Relaxed structures: Ba(110) on WC-ended W2C(110) (ζ-Fe2N structure)

The metal film is strained to fit the substrate, and the learned potential PET-MAD placed it. DFT then relaxed the substrate's upper half and the film's two nearest planes, with the rest of the film rigid.

The strained film alone (28 Ba atoms), relaxed in r2SCAN+rVV10:
28
Lattice="0 5.1952 0 -23.0364 0 0 0 0 34.205" pbc="T T F"
Ba -15.646 1.222 17.341
Ba -10.421 1.817 17.419
Ba -22.704 0.379 18.105
Ba -3.245 2.637 18.11
Ba -6.846 4.914 18.144
Ba -19.126 3.32 18.159
Ba -13.075 4.116 19.005
Ba -9.719 4.513 21.444
Ba -16.323 3.724 21.485
Ba -3.15 0.026 21.557
Ba -6.4 2.274 21.644
Ba -22.877 3.022 21.555
Ba -19.627 0.775 21.66
Ba -13.019 1.52 22.013
Ba -22.892 0.411 25.161
Ba -16.31 1.154 25.161
Ba -9.728 1.896 25.161
Ba -3.146 2.638 25.161
Ba -19.601 3.38 25.161
Ba -13.019 4.122 25.161
Ba -6.437 4.864 25.161
Ba -3.146 0.04 28.703
Ba -19.601 0.782 28.703
Ba -13.019 1.525 28.703
Ba -6.437 2.267 28.703
Ba -22.892 3.009 28.703
Ba -16.31 3.751 28.703
Ba -9.728 4.493 28.703

The substrate's slab alone (36 C and 72 W atoms), relaxed in r2SCAN+rVV10:
108
Lattice="0 5.1952 0 -23.0364 0 0 0 0 34.205" pbc="T T F"
C -21.899 1.214 5.5
C -14.22 1.214 5.5
C -6.541 1.214 5.5
C -18.059 1.382 5.501
C -10.38 1.382 5.501
C -2.702 1.382 5.501
W -16.16 0.579 5.801
W -8.481 0.579 5.801
W -0.802 0.579 5.801
W -19.999 2.018 5.8
W -12.321 2.018 5.8
W -4.642 2.018 5.8
C -19.386 3.89 6.342
C -15.546 3.902 6.342
C -11.707 3.89 6.342
C -7.867 3.902 6.342
C -4.028 3.89 6.342
C -0.188 3.902 6.342
W -17.464 3.062 6.637
W -9.785 3.062 6.637
W -2.106 3.062 6.637
W -21.303 4.73 6.638
W -13.625 4.73 6.638
W -5.946 4.73 6.638
W -18.651 0.368 7.41
W -10.972 0.368 7.41
W -3.293 0.368 7.41
W -22.49 2.228 7.411
W -14.811 2.228 7.411
W -7.132 2.228 7.411
W -19.765 3.017 8.35
W -12.086 3.017 8.35
W -4.407 3.017 8.35
W -15.926 4.775 8.35
W -8.247 4.775 8.35
W -0.568 4.775 8.35
W -20.995 0.405 9.237
W -13.316 0.405 9.237
W -5.637 0.405 9.237
W -17.155 2.193 9.237
W -9.476 2.193 9.237
W -1.797 2.193 9.237
C -22.901 1.325 9.292
C -19.062 1.272 9.292
C -15.223 1.325 9.292
C -11.383 1.272 9.292
C -7.544 1.325 9.292
C -3.704 1.272 9.292
W -22.162 3.019 10.249
W -14.483 3.019 10.249
W -6.804 3.019 10.249
C -20.233 3.896 10.202
C -16.394 3.896 10.202
C -12.554 3.896 10.202
C -8.715 3.896 10.202
C -4.875 3.896 10.202
C -1.036 3.896 10.202
W -18.322 4.774 10.249
W -10.644 4.774 10.249
W -2.965 4.774 10.249
W -15.641 0.406 11.167
W -7.963 0.406 11.167
W -0.284 0.406 11.167
W -19.481 2.191 11.167
W -11.802 2.191 11.167
W -4.123 2.191 11.167
W -16.948 3.028 12.065
W -9.269 3.028 12.065
W -1.591 3.028 12.065
W -20.787 4.764 12.066
W -13.109 4.764 12.066
W -5.43 4.764 12.066
W -18.081 0.323 13.004
W -10.402 0.323 13.004
W -2.724 0.323 13.004
C -20.004 1.313 12.963
C -16.164 1.284 12.963
C -12.325 1.313 12.963
C -8.486 1.284 12.963
C -4.646 1.313 12.963
C -0.807 1.284 12.963
W -21.921 2.274 13.004
W -14.242 2.274 13.004
W -6.564 2.274 13.004
W -19.174 3.024 13.974
W -11.495 3.024 13.974
W -3.816 3.024 13.974
W -23.013 4.769 13.974
W -15.334 4.769 13.974
W -7.655 4.769 13.974
W -20.596 0.475 14.722
W -12.918 0.475 14.722
W -5.239 0.475 14.722
W -16.757 2.123 14.722
W -9.079 2.123 14.722
W -1.4 2.123 14.722
W -21.614 3.069 15.49
W -13.936 3.069 15.49
W -6.257 3.069 15.49
W -17.777 4.723 15.49
W -10.098 4.723 15.49
W -2.419 4.723 15.49
C -15.992 3.733 15.749
C -8.314 3.733 15.749
C -0.635 3.733 15.749
C -19.832 4.06 15.751
C -12.153 4.06 15.751
C -4.474 4.06 15.751

The strained film alone (28 Ba atoms), relaxed in r2SCAN+rVV10:
28
Lattice="0 5.1952 0 -23.0364 0 0 0 0 34.205" pbc="T T F"
Ba -10.626 0.454 18.197
Ba -4.044 1.196 18.197
Ba -20.498 1.938 18.197
Ba -13.916 2.68 18.197
Ba -7.335 3.422 18.197
Ba -0.753 4.165 18.197
Ba -17.207 4.907 18.197
Ba -13.923 0.072 21.595
Ba -7.341 0.814 21.595
Ba -0.759 1.557 21.595
Ba -17.214 2.299 21.595
Ba -10.632 3.041 21.595
Ba -4.05 3.783 21.595
Ba -20.505 4.525 21.595
Ba -10.628 0.451 25.088
Ba -4.046 1.193 25.088
Ba -20.501 1.935 25.088
Ba -13.919 2.677 25.088
Ba -7.337 3.42 25.088
Ba -0.756 4.162 25.088
Ba -17.21 4.904 25.088
Ba -13.919 0.08 28.63
Ba -7.337 0.822 28.63
Ba -0.756 1.564 28.63
Ba -17.21 2.306 28.63
Ba -10.628 3.049 28.63
Ba -4.046 3.791 28.63
Ba -20.501 4.533 28.63
